Relaxed structures from a DFT study of a Si dangling bond (backed by three Si) near the interface of SiO2 on Si(001)

They can include metastable forms and reference structures, such as a clean host or a free molecule. Learned potentials proposed many of the starting structures, and made any amorphous part.

A periodic cell (H5O86Si166, charge +1), relaxed in HSE06:
257
Lattice="12.1738 0 0 0 12.1738 0 -0.3008 0.1299 29.8115" pbc="T T T"
O 0.976 8.283 0.037
O 5.975 6.078 0.12
Si 9.395 11.245 0.119
O 3.845 1.349 0.219
Si 2.471 8.926 0.407
Si 2.31 0.858 0.527
O 10.452 10.084 0.495
Si 4.487 5.553 0.64
Si 11.723 7.659 0.631
Si 7.149 10.566 0.64
Si 5.317 1.902 0.699
Si 7.458 6.633 0.67
Si 9.461 3.267 0.935
O 9.914 0.3 1.029
Si 11.842 3.811 1.155
Si 2.35 10.95 1.695
Si 3.54 7.34 1.834
Si 6.134 0.069 1.932
Si 7.214 8.595 1.944
Si 10.924 9.422 1.938
Si 1.253 2.377 1.995
Si 4.848 3.73 2.058
Si 8.401 5 2.06
Si 12.126 5.894 2.077
Si 9.654 1.374 2.23
Si 0.535 10.417 3.167
Si 4.196 11.555 3.156
Si 1.809 6.67 3.302
Si 5.339 8.017 3.252
Si 9.048 9.1 3.337
Si 11.573 1.844 3.449
Si 2.989 3.159 3.366
Si 6.644 4.286 3.426
Si 10.229 5.562 3.426
Si 7.801 0.685 3.456
Si 3.579 1.212 4.581
Si 1.144 8.572 4.572
Si 4.77 9.808 4.644
Si 10.877 3.708 4.734
Si 6.001 6.188 4.651
Si 8.457 10.964 4.68
Si -0.019 12.129 4.708
Si 7.22 2.49 4.801
Si 2.383 4.932 4.751
Si 9.657 7.373 4.784
Si 1.797 0.626 6.021
Si 5.354 1.839 6.038
Si 11.538 7.984 6.033
Si 2.95 9.17 5.991
Si 6.61 10.375 6.022
Si 10.278 11.583 6.038
Si 9.068 3.079 6.102
Si 0.538 4.32 6.066
Si 4.222 5.541 6.06
Si 7.806 6.742 6.071
Si 9.681 1.236 7.409
Si 1.154 2.464 7.376
Si 4.789 3.683 7.392
Si 8.437 4.915 7.426
Si -0.062 6.149 7.404
Si 3.58 7.366 7.392
Si 7.216 8.568 7.418
Si 10.896 9.778 7.415
Si 2.365 10.978 7.387
Si 6.001 12.199 7.389
Si 7.834 0.645 8.741
Si 11.505 1.867 8.748
Si 2.967 3.087 8.744
Si 6.609 4.281 8.766
Si 10.28 5.532 8.755
Si 1.765 6.737 8.755
Si 5.4 7.949 8.776
Si 9.056 9.16 8.769
Si 0.54 10.407 8.762
Si 4.181 11.587 8.75
Si -0.068 0.064 10.119
Si 3.57 1.255 10.094
Si 7.242 2.467 10.115
Si 10.906 3.702 10.108
Si 2.38 4.907 10.113
Si 5.995 6.102 10.135
Si 9.646 7.318 10.132
Si 1.129 8.559 10.093
Si 4.79 9.777 10.116
Si 8.443 11.005 10.103
Si 5.4 1.855 11.444
Si 2.954 9.147 11.439
Si 1.753 0.671 11.48
Si 9.07 3.111 11.464
Si 0.575 4.284 11.47
Si 4.176 5.503 11.518
Si 7.824 6.687 11.504
Si 11.485 7.935 11.454
Si 6.616 10.406 11.458
Si 10.265 11.636 11.454
Si 6.003 0.059 12.823
Si 9.684 1.306 12.818
Si 4.811 3.645 12.845
Si -0.029 6.109 12.802
Si 3.535 7.354 12.846
Si 7.192 8.557 12.778
Si 10.837 9.775 12.76
Si 2.337 10.969 12.761
Si 1.193 2.491 12.888
Si 8.45 4.871 12.913
Si 8.993 9.209 14.105
Si 0.505 10.329 14.079
Si 4.145 11.563 14.118
Si 7.832 0.758 14.156
Si 11.501 1.908 14.203
Si 10.361 5.516 14.176
Si 1.741 6.702 14.24
Si 5.378 7.986 14.152
Si 3.055 3.019 14.282
Si 6.581 4.23 14.273
Si 9.722 7.411 15.414
Si 8.375 11.074 15.425
Si -0.096 12.156 15.405
Si 5.978 6.171 15.476
Si 1.057 8.55 15.546
Si 4.778 9.792 15.528
Si 3.595 1.105 15.616
Si 10.927 3.717 15.625
Si 2.506 4.9 15.594
Si 7.147 2.396 15.744
Si 7.946 6.601 16.632
Si 10.287 11.438 16.71
Si 1.779 0.104 16.792
Si 2.84 9.358 16.802
Si 6.442 10.933 16.758
Si 8.89 3.563 16.872
Si 0.686 4.323 16.92
Si 11.254 8.461 16.868
Si 5.535 1.044 16.995
Si 4.31 5.576 17.001
O 8.298 5.074 17.098
O 10.744 9.957 17.23
O 2.333 10.825 17.299
O 0.399 5.772 17.597
H 4.8 4.347 17.692
H 10.046 0.146 17.881
O 7.851 7.637 17.886
O 3.086 8.423 18.135
O 6.879 10.16 18.148
O 1.264 0.763 18.186
O 1.054 3.341 18.169
O 9.224 3.115 18.41
O 11.342 7.838 18.372
Si 4.153 7.302 18.64
Si 11.705 6.344 18.831
Si 7.032 8.682 18.795
O 5.547 8.07 18.947
Si 1.583 2.087 19.034
O 10.369 5.467 18.981
Si 4.598 1.329 19.209
O 3.193 2.178 19.232
Si 9.664 4.151 19.585
O 4.31 12.013 19.819
O 3.721 6.721 20.116
O 5.619 2.111 20.194
O 0.408 6.336 20.165
O 7.835 8.83 20.184
O 0.775 1.977 20.432
O 8.398 4.64 20.429
O 10.75 3.406 20.48
H 2.121 11.002 20.618
O 6.069 5.726 20.791
O 10.582 0.869 21.135
O 7.992 1.464 21.092
H 2.409 7.959 21.072
O 8.708 11.147 21.131
Si 3.456 11.384 21.072
Si 11.528 2.192 21.17
Si 4.7 6.352 21.376
Si 6.543 2.023 21.516
Si 7.264 4.921 21.516
Si 8.117 9.695 21.519
Si 0.536 6.959 21.643
Si 9.106 0.438 21.653
O 1.711 8.056 21.726
O 4.207 10.096 21.696
O 11.322 7.665 22.043
O 6.717 3.517 22.105
O 3.35 0.341 22.23
O 5.042 7.688 22.205
O 3.996 5.231 22.297
O 6.719 9.796 22.31
O 9.192 9.029 22.5
O 0.784 5.701 22.629
Si 5.233 9.244 22.59
O 5.856 1.086 22.655
O 11.766 2.65 22.703
O 7.769 5.826 22.761
Si 4.331 1.14 23.223
O 3.885 2.685 23.174
O 9.96 4.567 23.2
Si 10.385 8.236 23.207
O 9.033 0.528 23.27
Si 3.866 4.235 23.562
Si 10.998 3.509 23.836
Si 8.949 5.648 23.848
O 9.732 7.035 24.082
Si 1.073 5.314 24.156
O 11.273 9.144 24.22
O 4.993 9.406 24.193
O 2.452 4.512 24.273
O 11.297 0.242 24.478
Si 9.848 0.938 24.59
O 4.235 0.476 24.707
O 10.102 2.523 24.746
O -0.091 4.326 24.711
O 5.029 4.524 24.659
O 1.144 6.661 25.029
O 1.688 12.012 24.985
O 4.778 7.05 25.191
O 8.387 5.123 25.263
Si 5.423 8.504 25.467
O 7.046 8.485 25.638
Si 0.211 12.154 25.623
Si 3.075 0.124 25.778
Si 11.176 9.368 25.825
O 9.066 0.451 25.899
Si 4.926 5.595 25.863
O 9.587 9.409 26.101
O -0.252 10.74 26.298
Si 1.119 7.373 26.47
O 2.253 8.525 26.511
O 0.296 1.3 26.606
O 11.865 8.129 26.631
Si 8.076 9.254 26.626
Si 7.742 5.059 26.727
O 2.891 1.417 26.753
O 3.668 5.182 26.776
O 6.264 5.7 26.752
O 7.477 10.743 26.84
O 3.283 11.027 26.755
O 4.804 9.008 26.881
O 7.472 3.531 27.169
Si 8.301 12.087 27.187
Si 3.307 9.494 27.254
Si 1.535 1.925 27.48
O 1.387 6.205 27.587
O 1.693 3.548 27.69
O 7.294 1.02 27.779
Si 2.464 4.996 27.82
O 8.711 5.852 27.766
O 8.189 8.46 28.032
Si 7.291 2.508 28.388
O 9.346 11.731 28.373
Si 8.734 7.131 28.784
O 3.003 9.381 28.847
O 1.273 1.195 28.911
H 6.062 10.486 29.209
O 5.915 2.598 29.251
O 8.566 2.826 29.341
O 3.15 5.17 29.284
O 10.264 7.374 29.343

A periodic cell (H5O86Si166, net moment 1 μB), relaxed in HSE06:
257
Lattice="12.1738 0 0 0 12.1738 0 -0.3008 0.1299 29.8115" pbc="T T T"
O 0.976 8.333 0.032
O 5.987 6.082 0.131
Si 9.378 11.257 0.129
O 3.835 1.372 0.245
Si 2.47 8.955 0.423
O 10.442 10.111 0.512
Si 2.286 0.915 0.571
Si 11.735 7.682 0.65
Si 5.311 1.915 0.719
Si 4.498 5.561 0.651
Si 7.473 6.627 0.694
Si 7.138 10.569 0.655
Si 11.924 3.892 0.797
Si 9.572 3.297 0.919
O 9.878 0.328 1.013
Si 2.34 10.978 1.71
Si 3.533 7.346 1.838
Si 6.132 0.078 1.949
Si 10.923 9.435 1.946
Si 1.153 2.431 1.98
Si 12.127 5.867 1.992
Si 7.219 8.595 1.956
Si 4.839 3.739 2.077
Si 8.431 4.98 2.055
Si 9.676 1.401 2.23
Si 0.531 10.415 3.186
Si 4.192 11.558 3.166
Si 2.947 3.146 3.337
Si 1.782 6.645 3.273
Si 5.338 8.013 3.256
Si 6.658 4.287 3.421
Si 10.269 5.56 3.395
Si 9.055 9.096 3.35
Si 7.822 0.691 3.452
Si 11.598 1.786 3.456
Si 3.563 1.22 4.575
Si 1.14 8.549 4.558
Si 4.766 9.804 4.646
Si 10.892 3.682 4.696
Si 2.379 4.922 4.735
Si 6.005 6.181 4.65
Si 8.456 10.963 4.684
Si -0.038 12.11 4.735
Si 7.219 2.486 4.799
Si 9.666 7.346 4.773
Si 1.792 0.612 6.024
Si 5.346 1.836 6.029
Si 4.216 5.533 6.048
Si 11.535 7.973 6.029
Si 2.942 9.157 5.984
Si 6.608 10.37 6.022
Si 9.081 3.078 6.083
Si 0.532 4.308 6.051
Si 7.812 6.738 6.066
Si 10.273 11.559 6.058
Si 9.679 1.233 7.401
Si 1.152 2.457 7.37
Si 4.787 3.678 7.385
Si 8.44 4.905 7.416
Si -0.063 6.136 7.395
Si 3.578 7.356 7.385
Si 7.215 8.56 7.415
Si 10.889 9.757 7.425
Si 2.366 10.969 7.385
Si 5.996 12.197 7.385
Si 7.832 0.641 8.735
Si 11.503 1.861 8.743
Si 2.965 3.08 8.739
Si 10.279 5.524 8.749
Si 1.762 6.727 8.749
Si 4.18 11.576 8.748
Si 6.61 4.274 8.757
Si 5.398 7.941 8.771
Si 9.052 9.145 8.775
Si 0.539 10.397 8.76
Si -0.069 0.057 10.115
Si 3.568 1.248 10.089
Si 7.239 2.461 10.111
Si 10.904 3.694 10.104
Si 2.379 4.899 10.109
Si 5.994 6.093 10.13
Si 9.643 7.304 10.134
Si 1.129 8.55 10.089
Si 4.791 9.768 10.114
Si 8.442 11 10.098
Si 5.397 1.848 11.441
Si 2.953 9.139 11.436
Si 1.751 0.664 11.477
Si 9.068 3.104 11.461
Si 0.574 4.277 11.467
Si 4.175 5.495 11.514
Si 7.821 6.677 11.503
Si 11.485 7.927 11.452
Si 6.616 10.4 11.455
Si 10.264 11.63 11.451
Si 9.683 1.3 12.815
Si 4.809 3.639 12.843
Si -0.03 6.102 12.8
Si 3.535 7.347 12.843
Si 7.192 8.55 12.775
Si 10.836 9.769 12.757
Si 2.335 10.962 12.758
Si 6.001 12.227 12.82
Si 1.19 2.485 12.886
Si 8.448 4.862 12.912
Si 5.377 7.98 14.149
Si 8.992 9.202 14.103
Si 0.504 10.324 14.077
Si 4.143 11.556 14.116
Si 7.831 0.752 14.154
Si 11.499 1.903 14.203
Si 10.359 5.51 14.174
Si 1.74 6.696 14.237
Si 3.053 3.014 14.281
Si 6.579 4.223 14.272
Si 9.721 7.404 15.414
Si 8.373 11.068 15.422
Si -0.097 12.151 15.405
Si 5.978 6.166 15.475
Si 1.057 8.544 15.543
Si 4.777 9.786 15.527
Si 3.592 1.098 15.615
Si 10.925 3.712 15.627
Si 2.504 4.895 15.593
Si 7.146 2.39 15.743
Si 7.945 6.597 16.632
Si 10.286 11.431 16.707
Si 1.778 0.098 16.793
Si 2.839 9.353 16.8
Si 6.441 10.928 16.755
Si 8.887 3.559 16.873
Si 0.685 4.317 16.92
Si 11.255 8.456 16.865
Si 5.533 1.039 16.992
Si 4.31 5.573 17.001
O 8.294 5.07 17.103
O 10.742 9.951 17.231
O 2.331 10.819 17.301
O 0.402 5.764 17.608
H 4.798 4.347 17.698
H 10.044 0.137 17.88
O 7.851 7.632 17.889
O 3.086 8.42 18.137
O 6.88 10.156 18.149
O 1.267 0.754 18.191
O 1.054 3.332 18.167
O 9.216 3.113 18.414
O 11.344 7.834 18.371
Si 4.154 7.298 18.639
Si 11.701 6.34 18.833
Si 7.033 8.68 18.796
O 5.548 8.068 18.948
Si 1.584 2.082 19.035
O 10.363 5.466 18.979
Si 4.601 1.325 19.207
O 3.194 2.174 19.234
Si 9.661 4.15 19.586
O 4.311 12.01 19.82
O 3.724 6.72 20.118
O 5.623 2.106 20.191
O 0.393 6.333 20.175
O 7.836 8.831 20.184
O 0.776 1.975 20.434
O 8.4 4.64 20.439
O 10.752 3.406 20.475
H 2.121 11.005 20.621
O 6.074 5.73 20.797
O 10.583 0.872 21.139
O 7.993 1.461 21.098
H 2.4 7.955 21.063
O 8.714 11.146 21.134
Si 3.454 11.389 21.076
Si 11.529 2.196 21.172
Si 4.702 6.357 21.38
Si 6.542 2.021 21.517
Si 7.265 4.922 21.525
Si 8.115 9.697 21.521
Si 9.109 0.437 21.661
Si 0.527 6.963 21.65
O 1.703 8.063 21.715
O 4.202 10.102 21.705
O 6.714 3.515 22.104
O 11.316 7.672 22.052
O 3.347 0.352 22.226
O 5.043 7.696 22.202
O 4 5.235 22.3
O 6.715 9.806 22.303
O 9.183 9.027 22.506
O 0.782 5.711 22.638
Si 5.232 9.25 22.596
O 5.852 1.084 22.652
O 11.768 2.659 22.703
O 7.766 5.821 22.773
Si 4.329 1.145 23.225
O 3.89 2.691 23.174
O 9.959 4.571 23.206
Si 10.378 8.24 23.219
O 9.04 0.526 23.276
Si 3.87 4.241 23.568
Si 10.999 3.514 23.841
Si 8.946 5.646 23.864
O 9.727 7.035 24.089
Si 1.075 5.322 24.167
O 11.262 9.15 24.229
O 4.997 9.412 24.197
O 2.451 4.515 24.269
O 11.303 0.248 24.485
Si 9.851 0.938 24.6
O 4.232 0.475 24.704
O 10.102 2.525 24.744
O -0.09 4.332 24.714
O 5.032 4.53 24.662
O 1.149 6.668 25.037
O 1.69 12.008 24.989
O 4.786 7.055 25.179
O 8.388 5.119 25.277
Si 5.427 8.507 25.473
O 7.05 8.496 25.64
Si 0.216 12.158 25.635
Si 3.077 0.123 25.783
Si 11.171 9.371 25.839
O 9.067 0.455 25.904
Si 4.93 5.606 25.867
O 9.583 9.411 26.114
O -0.254 10.743 26.304
Si 1.123 7.377 26.484
O 2.255 8.531 26.522
O 0.307 1.303 26.612
O 11.866 8.131 26.632
Si 8.07 9.267 26.642
O 3.296 11.023 26.748
O 2.897 1.413 26.753
Si 7.747 5.075 26.751
O 3.666 5.201 26.769
O 6.268 5.717 26.75
O 7.467 10.76 26.828
O 4.805 9.002 26.887
O 7.473 3.555 27.204
Si 8.293 12.099 27.196
Si 3.311 9.496 27.269
Si 1.547 1.927 27.495
O 1.393 6.208 27.592
O 1.719 3.549 27.675
O 7.296 1.042 27.778
Si 2.472 5 27.829
O 8.716 5.892 27.765
O 8.17 8.482 28.048
Si 7.301 2.521 28.423
O 9.333 11.722 28.373
Si 8.739 7.159 28.805
O 1.288 1.197 28.918
O 3.013 9.398 28.859
H 6.046 10.484 29.228
O 5.91 2.598 29.263
O 3.173 5.176 29.28
O 10.266 7.426 29.344
O 8.569 2.823 29.371

A periodic cell (H5O86Si166, charge -1), relaxed in HSE06:
257
Lattice="12.1738 0 0 0 12.1738 0 -0.3008 0.1299 29.8115" pbc="T T T"
O 0.974 8.337 0.048
O 5.998 6.077 0.147
Si 9.379 11.252 0.152
O 3.833 1.384 0.27
Si 2.465 8.957 0.439
Si 12.024 3.941 0.455
O 10.444 10.111 0.536
Si 2.268 0.959 0.603
Si 5.312 1.919 0.737
Si 4.507 5.556 0.662
Si 7.488 6.608 0.721
Si 11.745 7.653 0.682
Si 7.138 10.564 0.675
Si 9.697 3.326 0.903
O 9.862 0.331 1.023
Si 2.331 10.993 1.715
Si 3.523 7.335 1.848
Si 1.08 2.518 1.93
Si 12.123 5.771 1.929
Si 6.133 0.078 1.965
Si 7.222 8.584 1.97
Si 10.927 9.42 1.962
Si 4.833 3.739 2.098
Si 8.46 4.947 2.056
Si 9.685 1.43 2.227
Si 1.741 6.615 3.244
Si 0.532 10.409 3.197
Si 4.186 11.555 3.171
Si 2.908 3.133 3.312
Si 5.334 8.003 3.261
Si 11.616 1.78 3.443
Si 6.671 4.286 3.419
Si 10.292 5.565 3.382
Si 9.056 9.09 3.366
Si 7.837 0.696 3.453
Si 1.134 8.526 4.546
Si 3.55 1.224 4.566
Si 4.761 9.797 4.648
Si 10.892 3.675 4.678
Si 2.373 4.914 4.721
Si 6.005 6.172 4.655
Si 8.452 10.963 4.688
Si -0.047 12.11 4.734
Si 7.215 2.483 4.801
Si 9.665 7.328 4.776
Si 1.786 0.604 6.021
Si 5.337 1.831 6.023
Si 0.527 4.299 6.042
Si 4.207 5.525 6.041
Si 11.531 7.966 6.028
Si 2.933 9.144 5.979
Si 6.604 10.364 6.024
Si 9.084 3.075 6.074
Si 7.81 6.734 6.07
Si 10.272 11.551 6.061
Si 9.675 1.229 7.398
Si 1.148 2.451 7.367
Si 4.781 3.672 7.382
Si 8.437 4.897 7.414
Si -0.066 6.126 7.391
Si 3.574 7.346 7.383
Si 7.209 8.554 7.418
Si 10.885 9.748 7.426
Si 2.361 10.959 7.38
Si 5.989 12.193 7.382
Si 7.828 0.636 8.732
Si 11.5 1.854 8.741
Si 2.96 3.073 8.737
Si 10.277 5.516 8.748
Si 1.757 6.719 8.747
Si 4.174 11.567 8.746
Si 6.606 4.266 8.755
Si 5.392 7.933 8.771
Si 9.048 9.137 8.776
Si 0.535 10.39 8.759
Si -0.073 0.051 10.114
Si 3.563 1.24 10.088
Si 7.234 2.453 10.111
Si 10.9 3.687 10.103
Si 2.375 4.892 10.108
Si 5.99 6.085 10.129
Si 9.639 7.296 10.134
Si 1.125 8.542 10.089
Si 4.786 9.761 10.115
Si 8.438 10.993 10.096
Si 5.392 1.84 11.441
Si 2.949 9.131 11.437
Si 1.747 0.657 11.477
Si 9.064 3.097 11.46
Si 0.57 4.27 11.467
Si 4.171 5.487 11.514
Si 7.817 6.668 11.504
Si 11.481 7.92 11.452
Si 6.612 10.393 11.455
Si 10.261 11.623 11.451
Si 9.68 1.293 12.816
Si 4.805 3.631 12.844
Si -0.033 6.095 12.802
Si 3.532 7.34 12.844
Si 7.188 8.542 12.775
Si 10.834 9.762 12.758
Si 2.331 10.955 12.759
Si 5.997 12.219 12.821
Si 1.187 2.478 12.888
Si 8.445 4.854 12.914
Si 8.989 9.193 14.103
Si 0.5 10.318 14.081
Si 4.14 11.549 14.118
Si 7.828 0.744 14.155
Si 11.496 1.896 14.206
Si 10.356 5.502 14.177
Si 1.737 6.689 14.239
Si 5.374 7.972 14.151
Si 3.05 3.006 14.283
Si 6.576 4.216 14.274
Si 9.719 7.397 15.416
Si 8.37 11.059 15.422
Si -0.1 12.144 15.411
Si 5.976 6.159 15.477
Si 1.054 8.537 15.547
Si 4.773 9.778 15.53
Si 3.589 1.091 15.618
Si 10.923 3.706 15.632
Si 2.502 4.888 15.596
Si 7.145 2.384 15.745
Si 7.943 6.591 16.635
Si 10.281 11.422 16.709
Si 1.777 0.089 16.797
Si 2.837 9.344 16.804
Si 6.439 10.92 16.756
Si 8.884 3.554 16.878
Si 0.685 4.309 16.925
Si 11.252 8.448 16.868
Si 5.532 1.032 16.993
Si 4.308 5.567 17.004
O 8.292 5.065 17.111
O 10.739 9.942 17.238
O 2.328 10.81 17.308
O 0.403 5.753 17.619
H 4.796 4.343 17.704
H 10.03 0.125 17.883
O 7.848 7.625 17.894
O 3.086 8.413 18.144
O 1.27 0.745 18.199
O 1.059 3.323 18.172
O 6.878 10.151 18.152
O 9.211 3.107 18.421
O 11.341 7.825 18.374
Si 4.155 7.291 18.645
Si 11.7 6.334 18.841
Si 7.032 8.675 18.8
Si 1.587 2.073 19.041
O 10.362 5.459 18.987
O 5.547 8.063 18.955
Si 4.605 1.316 19.208
O 3.197 2.165 19.242
Si 9.659 4.142 19.593
O 4.314 12.001 19.821
O 3.728 6.712 20.125
O 5.632 2.094 20.19
O 0.389 6.33 20.183
O 7.838 8.828 20.187
O 0.778 1.969 20.439
O 8.402 4.633 20.449
O 10.753 3.395 20.477
H 2.126 10.997 20.625
O 6.08 5.728 20.807
O 10.587 0.864 21.149
O 8 1.455 21.111
H 2.404 7.936 21.067
O 8.719 11.14 21.143
Si 3.458 11.386 21.081
Si 11.531 2.189 21.18
Si 4.707 6.352 21.389
Si 6.545 2.012 21.521
Si 7.267 4.915 21.537
Si 8.118 9.69 21.527
Si 9.114 0.429 21.677
Si 0.528 6.957 21.661
O 1.707 8.054 21.717
O 4.205 10.103 21.717
O 6.712 3.507 22.107
O 11.321 7.671 22.065
O 3.345 0.357 22.22
O 5.044 7.696 22.205
O 4.006 5.229 22.307
O 6.717 9.801 22.306
O 9.184 9.014 22.508
O 0.785 5.702 22.643
Si 5.234 9.248 22.608
O 5.853 1.073 22.651
O 11.771 2.657 22.707
O 7.767 5.81 22.787
Si 4.33 1.138 23.229
O 3.899 2.687 23.18
O 9.961 4.564 23.213
Si 10.378 8.233 23.233
O 9.047 0.514 23.29
Si 3.876 4.236 23.58
Si 11.002 3.507 23.85
Si 8.947 5.634 23.882
O 9.727 7.027 24.096
Si 1.078 5.317 24.176
O 11.257 9.149 24.239
O 5.003 9.412 24.206
O 2.453 4.508 24.27
O 11.315 0.244 24.49
Si 9.861 0.926 24.617
O 4.237 0.456 24.697
O 10.105 2.515 24.747
O -0.087 4.326 24.718
O 5.038 4.526 24.669
O 1.149 6.667 25.037
O 1.699 11.987 24.989
O 4.809 7.051 25.162
O 8.395 5.106 25.291
Si 5.437 8.503 25.483
O 7.059 8.505 25.647
Si 0.228 12.151 25.643
Si 3.086 12.277 25.786
O 9.082 0.443 25.919
Si 4.941 5.609 25.872
Si 11.172 9.367 25.854
O 9.585 9.408 26.128
O -0.249 10.738 26.31
Si 1.128 7.369 26.491
O 2.259 8.525 26.518
O 0.326 1.297 26.61
O 11.871 8.124 26.633
Si 8.072 9.271 26.664
O 3.314 11.002 26.742
O 2.912 1.391 26.75
Si 7.757 5.077 26.774
O 3.671 5.225 26.766
O 6.279 5.723 26.75
O 7.471 10.766 26.836
O 4.809 8.978 26.897
O 7.477 3.563 27.232
Si 8.303 12.101 27.22
Si 3.315 9.481 27.281
Si 1.568 1.92 27.502
O 1.773 3.537 27.632
O 1.404 6.203 27.59
O 7.317 1.054 27.791
Si 2.483 4.996 27.836
O 8.723 5.912 27.767
O 8.163 8.486 28.066
O 9.339 11.704 28.389
Si 7.325 2.528 28.461
Si 8.746 7.165 28.829
O 1.314 1.187 28.918
O 3.009 9.389 28.865
H 6.047 10.478 29.246
O 5.92 2.59 29.281
O 3.2 5.173 29.275
O 8.587 2.828 29.398
O 10.267 7.45 29.357
